Relaxed surfaces of Cr2AlY2F15 (R-3)

Miller indices refer to the conventional cell with roughly a = 5.2 Å, c = 69.8 Å. A slab's termination, or an adsorbate's site, needn't be the most stable one. Unless it was free, the lattice is the bulk crystal's, which may come from another functional.

A (1 0 -1 10) slab (4 Al, 8 Cr, 60 F and 8 Y atoms), relaxed in r2SCAN with the first 22 atoms held:
80
Lattice="5.2056 0 0 0 27.7194 0 0 0 23.3644" pbc="T T F"
F 4.34 1.635 10.247
F 3.614 15.424 10.257
F 4.289 18.061 10.307
F 3.746 21.139 10.28
F 4.342 23.629 10.265
F 3.672 26.712 10.303
F 0.598 5.463 11.438
F 0.591 11.073 11.462
F 0.601 21.945 11.53
F 2.033 13.78 11.621
F 0.669 27.525 11.562
F 0.57 16.384 11.744
F 1.934 2.639 11.802
F 2.001 8.219 11.835
F 2.012 19.09 11.902
F 2.005 24.701 11.926
F 3.468 0.809 13.118
F 4.137 3.451 13.062
F 3.467 6.534 13.099
F 4.062 9.025 13.084
F 3.519 12.102 13.057
F 4.195 14.739 13.108
F 3.414 2.576 7.721
F 3.384 8.538 7.71
F 3.409 19.409 7.852
F 3.442 25 7.861
F 3.101 14.081 8.013
F 1.244 6.675 9.119
F 1.444 0.987 9.223
F 0.895 4.22 9.187
F 0.848 9.764 9.161
F 1.286 23.094 9.237
F 1.483 12.344 9.274
F 0.785 20.676 9.277
F 0.824 26.138 9.292
F 0.955 14.932 9.442
F 1.421 17.498 9.388
Y 2.601 2.824 9.503
Y 2.565 8.425 9.502
Y 2.57 19.357 9.638
Y 2.582 24.875 9.634
Cr 2.574 13.897 9.691
F 3.759 4.69 9.814
Al 0.037 5.629 9.839
Cr 5.183 11.304 9.775
Cr 0.001 -0.002 9.89
Cr 5.205 16.448 10.014
Al 0.01 22.109 9.972
F 4.221 7.062 10.073
F 3.648 10.261 10.089
F 4.133 12.833 10.112
F 3.676 17.33 13.252
F 4.16 19.903 13.276
F 3.587 23.102 13.292
Al 2.593 8.054 13.393
Cr 2.604 13.716 13.35
Cr 2.602 2.446 13.474
Al 2.566 24.534 13.526
Cr 2.625 18.859 13.59
F 4.049 25.473 13.55
Y 0.021 5.288 13.731
Y 0.033 10.806 13.727
Cr 0.029 16.266 13.674
F 1.648 15.232 13.922
Y 0.038 21.739 13.862
Y 0.002 27.339 13.861
F 1.182 12.665 13.976
F 1.159 1.457 14.141
F 1.779 4.026 14.073
F 1.316 7.07 14.127
F 1.817 9.487 14.087
F 1.12 17.819 14.09
F 1.755 20.399 14.203
F 1.359 23.489 14.246
F 1.707 25.944 14.177
F 4.707 16.082 15.351
F 4.366 5.163 15.504
F 4.4 10.754 15.512
F 4.394 27.587 15.643
F 4.424 21.626 15.655

A (1 0 -1 10) slab (4 Al, 8 Cr, 60 F and 8 Y atoms), relaxed in r2SCAN with the first 45 atoms held:
80
Lattice="5.2056 0 0 0 27.7194 0 0 0 23.3644" pbc="T T F"
F 3.414 2.576 6.471
F 3.384 8.538 6.46
F 3.409 19.409 6.602
F 3.442 25 6.611
F 3.101 14.081 6.763
F 0.895 4.22 7.937
F 1.244 6.675 7.869
F 0.848 9.764 7.911
F 1.444 0.987 7.973
F 1.483 12.344 8.024
F 0.785 20.676 8.027
F 1.286 23.094 7.987
F 0.824 26.138 8.042
F 1.421 17.498 8.138
F 0.955 14.932 8.192
Y 2.601 2.824 8.253
Y 2.565 8.425 8.252
Cr 2.574 13.897 8.441
Y 2.57 19.357 8.388
Y 2.582 24.875 8.384
Cr 5.183 11.304 8.525
Cr 0.001 -0.002 8.64
F 3.759 4.69 8.564
Al 0.037 5.629 8.589
Al 0.01 22.109 8.722
F 4.221 7.062 8.823
F 3.648 10.261 8.839
Cr 5.205 16.448 8.764
F 4.133 12.833 8.862
F 4.34 1.635 8.997
F 3.614 15.424 9.007
F 3.746 21.139 9.03
F 4.342 23.629 9.015
F 4.289 18.061 9.057
F 3.672 26.712 9.053
F 0.598 5.463 10.188
F 0.591 11.073 10.212
F 0.601 21.945 10.28
F 0.669 27.525 10.312
F 2.033 13.78 10.371
F 0.57 16.384 10.494
F 1.934 2.639 10.552
F 2.001 8.219 10.585
F 2.012 19.09 10.652
F 2.005 24.701 10.676
F 3.437 0.635 11.247
F 4.345 3.291 11.603
F 3.719 12.157 11.834
F 4.235 14.729 11.875
F 3.761 6.574 12.011
F 4.093 8.991 12.028
F 4.111 20 12.023
Cr 2.845 2.252 12.14
Al 2.662 7.955 12.143
Cr 2.668 13.689 12.089
F 3.721 17.386 12.056
F 3.758 23.456 12.082
Cr 2.616 18.891 12.345
Al 2.466 24.667 12.326
Cr 0.06 16.257 12.434
Y 5.052 27.591 12.409
Y 0.209 5.046 12.479
Y 0.119 10.75 12.528
Y 5.204 21.818 12.603
F 1.323 12.576 12.737
F 1.66 15.19 12.654
F 1.421 1.199 12.844
F 1.458 6.862 12.811
F 3.713 25.83 12.751
F 1.276 25.925 12.805
F 2.024 3.811 12.859
F 1.804 9.326 12.895
F 1.155 17.811 12.856
F 1.683 20.423 12.924
F 1.465 23.449 13.055
F 3.964 1.41 13.522
F 4.757 16.076 14.117
F 4.586 4.843 14.256
F 4.505 10.892 14.316
F 4.34 21.737 14.376

A (1 0 -1 10) slab with CO added as an adsorbate (4 Al, 1 C, 8 Cr, 60 F, 1 O and 8 Y atoms), relaxed in r2SCAN with the first 45 atoms held:
82
Lattice="5.2056 0 0 0 27.7194 0 0 0 23.3644" pbc="T T F"
F 3.414 2.576 6.471
F 3.384 8.538 6.46
F 3.409 19.409 6.602
F 3.442 25 6.611
F 3.101 14.081 6.763
F 0.895 4.22 7.937
F 1.244 6.675 7.869
F 0.848 9.764 7.911
F 1.444 0.987 7.973
F 1.483 12.344 8.024
F 0.785 20.676 8.027
F 1.286 23.094 7.987
F 0.824 26.138 8.042
F 1.421 17.498 8.138
F 0.955 14.932 8.192
Y 2.601 2.824 8.253
Y 2.565 8.425 8.252
Cr 2.574 13.897 8.441
Y 2.57 19.357 8.388
Y 2.582 24.875 8.384
Cr 5.183 11.304 8.525
Cr 0.001 -0.002 8.64
F 3.759 4.69 8.564
Al 0.037 5.629 8.589
Al 0.01 22.109 8.722
F 4.221 7.062 8.823
F 3.648 10.261 8.839
Cr 5.205 16.448 8.764
F 4.133 12.833 8.862
F 4.34 1.635 8.997
F 3.614 15.424 9.007
F 3.746 21.139 9.03
F 4.342 23.629 9.015
F 4.289 18.061 9.057
F 3.672 26.712 9.053
F 0.598 5.463 10.188
F 0.591 11.073 10.212
F 0.601 21.945 10.28
F 0.669 27.525 10.312
F 2.033 13.78 10.371
F 0.57 16.384 10.494
F 1.934 2.639 10.552
F 2.001 8.219 10.585
F 2.012 19.09 10.652
F 2.005 24.701 10.676
F 3.426 0.64 11.242
F 4.335 3.294 11.614
F 3.703 12.181 11.845
F 4.223 14.745 11.91
F 3.704 17.374 11.939
F 4.136 19.995 11.892
F 3.756 6.585 12.01
F 4.079 9.005 12.046
Cr 2.833 2.252 12.144
Al 2.652 7.963 12.147
Cr 2.648 13.715 12.096
F 3.721 23.437 12.151
Al 2.434 24.662 12.335
Cr 0.041 16.303 12.408
Cr 2.661 18.904 12.375
Y 5.033 27.589 12.403
Y 0.2 5.054 12.479
Y 0.104 10.77 12.526
Y 5.192 21.78 12.557
F 1.306 12.596 12.741
F 1.633 15.213 12.676
F 3.685 25.831 12.746
F 1.405 1.195 12.839
F 1.455 6.866 12.818
F 1.122 17.858 12.818
F 1.251 25.926 12.81
F 2.008 3.81 12.862
F 1.782 9.335 12.889
F 1.723 20.488 12.863
F 1.405 23.458 13.053
F 3.947 1.403 13.525
F 4.697 16.226 14.1
F 4.58 4.858 14.259
F 4.511 10.917 14.325
F 4.367 21.433 14.34
C 3.313 18.748 14.421
O 3.555 18.685 15.51

A (1 0 -1 10) slab with CO added as an adsorbate (4 Al, 1 C, 8 Cr, 60 F, 1 O and 8 Y atoms), relaxed in r2SCAN with the first 45 atoms held:
82
Lattice="5.2056 0 0 0 27.7194 0 0 0 23.3644" pbc="T T F"
F 3.414 2.576 6.471
F 3.384 8.538 6.46
F 3.409 19.409 6.602
F 3.442 25 6.611
F 3.101 14.081 6.763
F 0.895 4.22 7.937
F 1.244 6.675 7.869
F 0.848 9.764 7.911
F 1.444 0.987 7.973
F 1.483 12.344 8.024
F 0.785 20.676 8.027
F 1.286 23.094 7.987
F 0.824 26.138 8.042
F 1.421 17.498 8.138
F 0.955 14.932 8.192
Y 2.601 2.824 8.253
Y 2.565 8.425 8.252
Cr 2.574 13.897 8.441
Y 2.57 19.357 8.388
Y 2.582 24.875 8.384
Cr 5.183 11.304 8.525
Cr 0.001 -0.002 8.64
F 3.759 4.69 8.564
Al 0.037 5.629 8.589
Al 0.01 22.109 8.722
F 4.221 7.062 8.823
F 3.648 10.261 8.839
Cr 5.205 16.448 8.764
F 4.133 12.833 8.862
F 4.34 1.635 8.997
F 3.614 15.424 9.007
F 3.746 21.139 9.03
F 4.342 23.629 9.015
F 4.289 18.061 9.057
F 3.672 26.712 9.053
F 0.598 5.463 10.188
F 0.591 11.073 10.212
F 0.601 21.945 10.28
F 0.669 27.525 10.312
F 2.033 13.78 10.371
F 0.57 16.384 10.494
F 1.934 2.639 10.552
F 2.001 8.219 10.585
F 2.012 19.09 10.652
F 2.005 24.701 10.676
F 3.428 0.639 11.244
F 4.338 3.293 11.611
F 3.705 12.165 11.84
F 4.23 14.733 11.89
F 4.115 20.005 11.949
F 3.756 6.581 12.007
F 4.084 8.999 12.04
F 3.705 17.372 11.977
Cr 2.837 2.253 12.143
Al 2.655 7.961 12.146
Cr 2.656 13.703 12.092
F 3.731 23.446 12.129
Al 2.444 24.668 12.332
Cr 0.045 16.28 12.415
Cr 2.634 18.896 12.361
Y 5.037 27.593 12.404
Y 0.203 5.053 12.478
Y 0.109 10.762 12.526
Y 5.194 21.8 12.576
F 1.31 12.588 12.739
F 1.645 15.204 12.665
F 3.694 25.834 12.749
F 1.409 1.2 12.842
F 1.456 6.864 12.817
F 1.122 17.838 12.829
F 1.258 25.931 12.805
F 2.014 3.812 12.862
F 1.79 9.331 12.891
F 1.697 20.461 12.879
F 1.424 23.46 13.054
F 3.952 1.405 13.526
F 4.734 16.138 14.111
F 4.583 4.855 14.257
F 4.508 10.908 14.321
O 3.329 18.74 14.376
F 4.408 21.586 14.389
C 3.818 18.651 15.395
